Relaxed crystal structures

WPd2Pt2 (R-3m), relaxed in r2SCAN:
{"group": "R-3m", "cell": {"a": 2.805, "c": 67.235}, "sites": [["Pt", "6c", 0, 0, 0.6846], ["W", "6c", 0, 0, 0.0503], ["Pt", "6c", 0, 0, 0.7489], ["Pd", "6c", 0, 0, 0.45], ["Pd", "6c", 0, 0, 0.15]]}

WPt2 (P63/mmc), no spin, relaxed in r2SCAN:
{"group": "P6_3/mmc", "cell": {"a": 2.816, "c": 13.496}, "sites": [["W", "2b", 0, 0, 0.25], ["Pt", "4f", "1/3", "2/3", 0.0896]]}

Pd2Pt2Te (Cmcm), relaxed in r2SCAN:
{"group": "Cmcm", "cell": {"a": 3.971, "b": 24.015, "c": 3.93}, "sites": [["Pt", "4c", 0, 0.0433, 0.25], ["Pt", "4c", 0, 0.461, 0.25], ["Pd", "4c", 0, 0.8749, 0.25], ["Pd", "4c", 0, 0.6237, 0.25], ["Te", "4c", 0, 0.196, 0.25]]}

Pd2Pt2Se (Cmcm), relaxed in r2SCAN:
{"group": "Cmcm", "cell": {"a": 3.908, "b": 22.908, "c": 3.962}, "sites": [["Pd", "4c", 0, 0.0458, 0.25], ["Pt", "4c", 0, 0.4598, 0.25], ["Pd", "4c", 0, 0.8678, 0.25], ["Pt", "4c", 0, 0.6286, 0.25], ["Se", "4c", 0, 0.1955, 0.25]]}

Ru2Pd3 (R-3m), relaxed in r2SCAN:
{"group": "R-3m", "cell": {"a": 2.721, "c": 33.445}, "sites": [["Pd", "3a", 0, 0, 0], ["Ru", "6c", 0, 0, 0.3997], ["Pd", "6c", 0, 0, 0.1317]]}
